Relaxed surfaces of ZnMgCl4 (I41cd)

Miller indices refer to the conventional cell with roughly a = 11.2 Å, c = 21.2 Å. A slab's termination, or an adsorbate's site, needn't be the most stable one. Unless it was free, the lattice is the bulk crystal's, which may come from another functional.

A (112) slab (64 Cl, 16 Mg and 16 Zn atoms), relaxed in r2SCAN with the first 28 atoms held:
96
Lattice="13.2109 0 0 0 15.8131 0 0 0 26.9884" pbc="T T F"
Mg 12.287 0.11 12.762
Mg 5.682 11.75 12.762
Cl 3.616 0.109 13.309
Cl 10.222 11.75 13.309
Cl 10.067 0 13.494
Cl 6.847 2.179 13.511
Cl 3.462 3.953 13.494
Cl 10.067 7.907 13.494
Cl 0.241 9.681 13.511
Cl 3.462 11.86 13.494
Cl 6.821 13.666 13.533
Cl 0.215 14.007 13.533
Cl 0.099 2.012 13.702
Cl 9.934 4.063 13.695
Cl 0.112 5.927 13.672
Cl 6.717 5.933 13.672
Cl 3.328 7.797 13.695
Cl 6.704 9.848 13.702
Mg 4.602 2.038 14.208
Mg 11.207 9.821 14.208
Zn 7.772 4.056 14.402
Mg 4.47 5.868 14.385
Mg 11.075 5.992 14.385
Zn 1.166 7.804 14.402
Mg 3.39 11.97 15.831
Zn 6.725 13.712 15.804
Zn 0.119 13.961 15.804
Mg 9.995 15.703 15.831
Cl 8.291 12.365 7.057
Cl 1.686 15.308 7.057
Cl 4.701 1.661 7.185
Cl 11.307 10.199 7.185
Cl 8.006 0.161 7.412
Cl 1.401 11.699 7.412
Cl 4.964 13.689 7.373
Cl 11.569 13.984 7.373
Cl 0.527 2.746 7.472
Cl 7.486 5.595 7.539
Cl 0.881 6.265 7.539
Cl 7.132 9.114 7.472
Mg 2.464 1.513 7.931
Mg 9.07 10.347 7.931
Zn 12.443 11.987 8.043
Zn 5.838 15.686 8.043
Mg 2.729 13.515 8.105
Mg 9.334 14.158 8.105
Cl 10.315 2.793 8.368
Cl 3.709 9.067 8.368
Mg 9.208 4.769 8.95
Mg 2.603 7.09 8.95
Cl 4.073 5.237 9.196
Cl 10.679 6.622 9.196
Zn 12.388 2.465 9.297
Zn 5.783 9.395 9.297
Zn 6.27 5.738 9.477
Zn 12.876 6.122 9.477
Cl 2.639 1.771 10.264
Cl 9.244 10.089 10.264
Cl 12.475 11.939 10.334
Cl 5.869 15.734 10.334
Cl 12.367 0.454 10.382
Cl 5.762 11.406 10.382
Cl 2.648 13.841 10.44
Cl 9.253 13.832 10.44
Cl 12.89 4.178 10.69
Cl 7.637 4.323 10.659
Cl 1.031 7.537 10.659
Cl 6.285 7.682 10.69
Zn 10.323 11.921 11.054
Zn 3.718 15.752 11.054
Zn 13.126 1.955 16.004
Zn 6.521 9.905 16.004
Cl 11.181 13.791 16.523
Cl 4.575 13.882 16.523
Cl 1.063 0.075 16.637
Cl 10.945 1.851 16.635
Cl 4.586 2.119 16.618
Cl 11.191 9.741 16.618
Cl 4.34 10.008 16.635
Cl 7.669 11.785 16.637
Cl 1.179 12.132 16.603
Cl 7.784 15.541 16.603
Cl 7.819 3.948 16.65
Cl 4.308 5.743 16.731
Cl 10.914 6.117 16.731
Cl 1.214 7.911 16.65
Cl 0.641 3.861 17.03
Cl 7.247 7.999 17.03
Zn 5.694 3.88 17.469
Zn 12.299 7.98 17.469
Mg 12.193 4.81 18.534
Mg 5.588 7.05 18.534
Cl 5.984 4.837 19.459
Cl 12.589 7.022 19.459
Cl 11.017 3.502 19.853
Cl 4.412 8.358 19.853

A (100) slab (64 Cl, 16 Mg and 16 Zn atoms), relaxed in r2SCAN:
96
Lattice="11.1816 0 0 0 21.1673 0 0 0 25.3159" pbc="T T F"
Cl 5.777 5.405 7.098
Cl 5.404 15.988 7.098
Cl 0.028 0.027 7.196
Cl 8.498 2.691 7.181
Cl 11.154 10.611 7.196
Cl 2.684 13.274 7.181
Cl 8.367 7.927 7.294
Cl 2.814 18.51 7.294
Zn 9.731 1.383 8.362
Zn 1.451 11.967 8.362
Mg 4.593 4.172 8.611
Zn 7.069 6.624 8.586
Mg 9.858 9.243 8.563
Mg 6.589 14.755 8.611
Zn 4.113 17.208 8.586
Mg 1.323 19.827 8.563
Cl 2.927 5.347 9.674
Cl 2.72 10.56 9.718
Cl 8.254 15.93 9.674
Cl 8.462 21.144 9.718
Cl 5.623 7.901 9.835
Cl 5.559 18.484 9.835
Cl 5.566 2.53 9.855
Cl 11.094 2.587 9.867
Cl 0.013 7.853 9.893
Cl 5.616 13.113 9.855
Cl 0.088 13.17 9.867
Cl 11.168 18.437 9.893
Cl 2.629 0.017 9.985
Cl 8.239 5.274 9.975
Cl 8.553 10.6 9.985
Cl 2.942 15.858 9.975
Zn 4.23 6.63 11.108
Mg 1.449 9.234 11.137
Zn 6.951 17.213 11.108
Mg 9.733 19.818 11.137
Zn 1.164 1.277 11.2
Zn 10.017 11.861 11.2
Mg 6.917 3.848 11.299
Mg 4.264 14.431 11.299
Cl 2.871 7.852 12.422
Cl 8.311 18.435 12.422
Cl 2.542 2.556 12.515
Cl 5.395 5.232 12.468
Cl 8.639 13.14 12.515
Cl 5.786 15.815 12.468
Cl 0.107 10.549 12.562
Cl 11.074 21.133 12.562
Cl 8.133 2.556 12.801
Cl 10.986 5.232 12.848
Cl 5.698 10.549 12.754
Cl 3.048 13.14 12.801
Cl 0.196 15.815 12.848
Cl 5.484 21.133 12.754
Cl 8.461 7.852 12.894
Cl 2.72 18.435 12.894
Mg 1.327 3.848 14.017
Mg 9.855 14.431 14.017
Zn 6.755 1.277 14.116
Zn 4.426 11.861 14.116
Zn 9.821 6.63 14.208
Mg 7.04 9.234 14.179
Zn 1.36 17.213 14.208
Mg 4.142 19.818 14.179
Cl 8.22 0.017 15.331
Cl 2.649 5.274 15.341
Cl 2.962 10.6 15.331
Cl 8.533 15.858 15.341
Cl 5.503 2.587 15.448
Cl 5.604 7.853 15.423
Cl 5.678 13.17 15.448
Cl 5.577 18.437 15.423
Cl 11.157 2.53 15.461
Cl 0.032 7.901 15.481
Cl 0.025 13.113 15.461
Cl 11.149 18.484 15.481
Cl 8.518 5.347 15.642
Cl 8.311 10.56 15.598
Cl 2.664 15.93 15.642
Cl 2.871 21.144 15.598
Mg 10.184 4.172 16.705
Zn 1.478 6.624 16.73
Mg 0.998 14.755 16.705
Zn 9.704 17.208 16.73
Mg 4.268 9.243 16.753
Mg 6.914 19.827 16.753
Zn 4.14 1.383 16.954
Zn 7.041 11.967 16.954
Cl 2.776 7.927 18.021
Cl 8.405 18.51 18.021
Cl 5.619 0.027 18.12
Cl 2.907 2.691 18.135
Cl 5.563 10.611 18.12
Cl 8.275 13.274 18.135
Cl 0.187 5.405 18.217
Cl 10.995 15.988 18.217

A (112) slab (64 Cl, 16 Mg and 16 Zn atoms), relaxed in r2SCAN with the first 48 atoms held:
96
Lattice="13.2109 0 0 0 15.8131 0 0 0 25.2618" pbc="T T F"
Mg 4.375 4.063 10.228
Zn 7.71 5.806 10.202
Zn 1.104 6.054 10.202
Mg 10.98 7.797 10.228
Zn 7.587 2.101 10.365
Zn 0.982 9.759 10.365
Cl 12.171 5.895 10.942
Cl 5.566 5.965 10.942
Cl 12.146 1.979 10.963
Cl 2.157 4.194 10.979
Cl 8.762 7.666 10.979
Cl 5.541 9.88 10.963
Cl 2.111 0 11.081
Cl 5.437 2.147 11.102
Cl 8.716 3.953 11.081
Cl 2.111 7.907 11.081
Cl 12.042 9.712 11.102
Cl 8.716 11.86 11.081
Cl 5.423 13.634 11.133
Cl 12.029 14.039 11.133
Cl 8.631 0.241 11.154
Cl 2.026 11.619 11.154
Zn 13.145 0.102 11.768
Zn 6.54 11.758 11.768
Mg 8.54 0.11 13.494
Mg 1.935 11.75 13.494
Cl 13.08 0.109 14.041
Cl 6.475 11.75 14.041
Cl 6.32 0 14.226
Cl 3.1 2.179 14.243
Cl 12.926 3.953 14.226
Cl 6.32 7.907 14.226
Cl 9.705 9.681 14.243
Cl 12.926 11.86 14.226
Cl 3.074 13.666 14.265
Cl 9.679 14.007 14.265
Cl 9.563 2.012 14.434
Cl 6.187 4.063 14.427
Cl 2.97 5.933 14.404
Cl 9.576 5.927 14.404
Cl 12.792 7.797 14.427
Cl 2.957 9.848 14.434
Mg 0.855 2.038 14.94
Mg 7.46 9.821 14.94
Zn 4.025 4.056 15.134
Mg 0.723 5.868 15.116
Mg 7.328 5.992 15.116
Zn 10.63 7.804 15.134
Mg 6.767 3.92 7.522
Mg 0.161 7.94 7.522
Cl 11.105 3.934 7.741
Cl 4.5 7.926 7.741
Cl 11.004 0.077 7.887
Cl 1.172 1.803 7.93
Cl 4.503 3.924 7.855
Cl 7.859 5.88 7.913
Cl 1.253 5.98 7.913
Cl 11.109 7.936 7.855
Cl 7.778 10.057 7.93
Cl 4.398 11.783 7.887
Cl 7.699 1.91 8.072
Cl 1.094 9.949 8.072
Cl 10.854 12.027 8.075
Cl 7.614 13.81 8.056
Cl 1.009 13.863 8.056
Cl 4.249 15.646 8.075
Mg 12.083 2.087 8.57
Mg 5.477 9.773 8.57
Zn 8.685 11.94 8.794
Mg 5.369 13.698 8.783
Mg 11.974 13.975 8.783
Zn 2.079 15.733 8.794
Zn 3.072 13.641 16.547
Zn 9.677 14.032 16.547
Mg 12.942 11.978 16.572
Mg 6.337 15.695 16.572
Zn 9.579 2.039 16.758
Zn 2.974 9.82 16.758
Cl 0.848 1.956 17.332
Cl 7.454 9.904 17.332
Cl 10.721 12.149 17.322
Cl 7.528 13.793 17.278
Cl 0.923 13.88 17.278
Cl 4.116 15.524 17.322
Cl 10.667 0.068 17.373
Cl 7.366 1.799 17.435
Cl 0.76 10.061 17.435
Cl 4.061 11.792 17.373
Cl 10.553 3.81 17.531
Cl 4.016 3.934 17.45
Cl 0.702 5.765 17.507
Cl 7.307 6.094 17.507
Cl 10.621 7.926 17.45
Cl 3.947 8.049 17.531
Zn 1.818 3.894 17.65
Zn 8.423 7.966 17.65

A (001) slab (64 Cl, 16 Mg and 16 Zn atoms), relaxed in r2SCAN with the first 52 atoms held:
96
Lattice="11.1816 0 0 0 11.1816 0 0 0 35.4873" pbc="T T F"
Zn 9.799 1.238 12.452
Zn 4.209 4.353 12.452
Zn 6.973 6.828 12.452
Zn 1.382 9.944 12.452
Cl 5.591 0 13.747
Cl 0 5.591 13.747
Cl 0 0 13.784
Cl 8.479 2.548 13.761
Cl 2.888 3.043 13.761
Cl 5.591 5.591 13.784
Cl 8.293 8.139 13.761
Cl 2.703 8.634 13.761
Mg 7.023 1.276 15.088
Mg 1.432 4.314 15.088
Mg 9.75 6.867 15.088
Mg 4.159 9.905 15.088
Cl 2.913 0.168 16.469
Cl 5.714 2.677 16.462
Cl 0.123 2.914 16.462
Cl 8.504 5.423 16.469
Cl 2.677 5.759 16.469
Cl 11.059 8.267 16.462
Cl 5.468 8.505 16.462
Cl 8.268 11.013 16.469
Zn 4.353 1.382 17.744
Zn 9.944 4.209 17.744
Zn 1.238 6.973 17.744
Zn 6.828 9.799 17.744
Cl 0 0 19.039
Cl 5.591 5.591 19.039
Cl 5.591 0 19.076
Cl 3.043 2.703 19.052
Cl 8.634 2.888 19.052
Cl 0 5.591 19.076
Cl 2.548 8.293 19.052
Cl 8.139 8.479 19.052
Mg 9.905 1.432 20.38
Mg 4.314 4.159 20.38
Mg 6.867 7.023 20.38
Mg 1.276 9.75 20.38
Cl 8.505 0.123 21.754
Cl 0.168 2.677 21.761
Cl 5.759 2.913 21.761
Cl 2.914 5.468 21.754
Cl 8.267 5.714 21.754
Cl 5.423 8.268 21.761
Cl 11.013 8.504 21.761
Cl 2.677 11.059 21.754
Zn 1.382 1.238 23.035
Zn 6.973 4.353 23.035
Zn 4.209 6.828 23.035
Zn 9.799 9.944 23.035
Cl 2.798 7.165 8.042
Cl 8.389 9.608 8.042
Cl 0.37 0.142 8.438
Cl 5.961 5.449 8.438
Cl 8.15 2.256 8.622
Cl 2.559 3.335 8.622
Zn 7.182 0.21 8.797
Zn 1.591 5.38 8.797
Cl 10.66 5.657 8.766
Cl 5.069 11.116 8.766
Mg 4.524 6.882 9.598
Mg 10.115 9.89 9.598
Mg 1.485 1.625 9.86
Mg 7.075 3.966 9.86
Cl 5.801 8.208 11.063
Cl 0.21 8.564 11.063
Cl 11.008 2.682 11.191
Cl 5.418 2.909 11.191
Cl 2.985 5.802 11.159
Cl 8.576 10.97 11.159
Cl 2.702 0.219 11.318
Cl 8.293 5.371 11.318
Cl 2.833 8.139 24.265
Cl 8.424 8.633 24.265
Cl 11.144 0.024 24.359
Cl 5.554 5.567 24.359
Cl 11.086 5.748 24.405
Cl 5.495 11.024 24.405
Cl 2.638 2.469 24.493
Cl 8.229 3.121 24.493
Mg 3.888 0.931 25.752
Mg 9.479 4.66 25.752
Zn 9.148 8.309 26.432
Zn 3.557 8.463 26.432
Mg 0.965 6.012 26.505
Mg 6.556 10.76 26.505
Cl 8.173 6.287 26.867
Cl 2.582 10.486 26.867
Cl 0.088 8.105 27.165
Cl 5.679 8.667 27.165
Cl 3.121 6.374 27.304
Cl 8.712 10.398 27.304
Cl 5.487 1.494 27.398
Cl 11.078 4.097 27.398

A (101) slab (64 Cl, 16 Mg and 16 Zn atoms), relaxed in r2SCAN with the first 52 atoms held:
96
Lattice="11.1816 0 0 -5.5908 11.9696 0 0 0 34.0765" pbc="T T F"
Cl 2.703 3.186 11.873
Cl 0 9.044 12.086
Cl 5.591 9.076 12.103
Cl 8.293 2.955 12.311
Zn 6.828 7.252 12.703
Zn 6.973 1.186 12.859
Cl 5.468 5.514 13.249
Cl -2.677 11.501 13.245
Cl -0.123 5.403 13.459
Cl 2.677 11.386 13.462
Mg 1.276 9.56 13.978
Mg -1.432 3.534 14.055
Cl -3.043 7.793 14.482
Cl 0 1.753 14.558
Cl 5.591 1.786 14.575
Cl 2.548 7.706 14.646
Zn 4.209 0.029 15.047
Zn 1.238 5.932 15.202
Cl 2.677 4.238 15.681
Cl -0.168 10.2 15.725
Cl 5.423 10.089 15.934
Cl 8.504 4.081 15.978
Mg 1.432 2.342 16.313
Mg 6.867 8.286 16.39
Cl 2.888 0.575 16.817
Cl 5.591 6.432 17.03
Cl 0 6.465 17.047
Cl 8.479 0.343 17.255
Zn -1.238 4.641 17.647
Zn 4.209 10.544 17.802
Cl 0.123 2.903 18.192
Cl -2.914 8.889 18.189
Cl 5.714 2.792 18.403
Cl 2.914 8.775 18.406
Mg 4.314 6.949 18.922
Mg 7.023 0.923 18.999
Cl 8.634 5.181 19.425
Cl 0 11.111 19.501
Cl 5.591 11.144 19.519
Cl 3.043 5.095 19.59
Zn -4.209 9.388 19.99
Zn 4.353 3.321 20.146
Cl 2.913 1.627 20.624
Cl 5.759 7.588 20.668
Cl 8.268 1.47 20.921
Cl 0.168 7.478 20.877
Mg -1.276 5.675 21.333
Mg -1.432 11.7 21.256
Cl -2.888 9.933 21.76
Cl 0 3.821 21.973
Cl 5.591 3.854 21.99
Cl 2.703 9.702 22.198
Cl 8.211 4.736 7.245
Cl 0.081 11.076 7.509
Cl -1.895 7.679 7.683
Zn -1.418 9.744 8.152
Cl 1.081 1.403 8.372
Cl 5.771 8.01 8.372
Cl 8.59 1.466 8.54
Zn 9.358 3.505 8.639
Mg 7.412 6.397 8.862
Mg 10.41 0.163 9.317
Cl 3.408 10.273 9.445
Cl 5.83 4.593 9.623
Cl -2.823 10.46 9.799
Cl -0.225 4.304 9.922
Zn 4.49 8.435 10.2
Zn 1.111 2.444 10.444
Cl 2.98 6.812 10.671
Cl 5.754 0.753 10.996
Cl -2.865 6.736 11.053
Mg 4.262 4.931 11.301
Cl -0.082 0.79 11.456
Mg -1.263 10.923 11.481
Zn 6.853 2.04 22.615
Zn 1.356 7.936 22.754
Cl 5.462 0.315 23.138
Cl -2.665 6.295 23.117
Cl 2.55 6.11 23.452
Cl 6.051 8.665 23.706
Cl 10.338 0.274 23.915
Mg 1.092 4.309 23.987
Mg 4.138 9.928 24.078
Cl -0.03 8.607 24.435
Cl 7.819 2.902 24.487
Cl 2.14 2.297 24.754
Zn -1.482 6.922 24.968
Zn 1.015 0.406 25.121
Cl -0.33 5.071 25.686
Mg 6.096 3.695 25.92
Cl 5.406 5.894 26.046
Mg 6.172 8.253 26.002
Cl 3.949 9.218 26.307
Cl -3.96 10.788 26.433
Cl -2.785 7.589 26.68
Cl 5.094 2.111 27.067
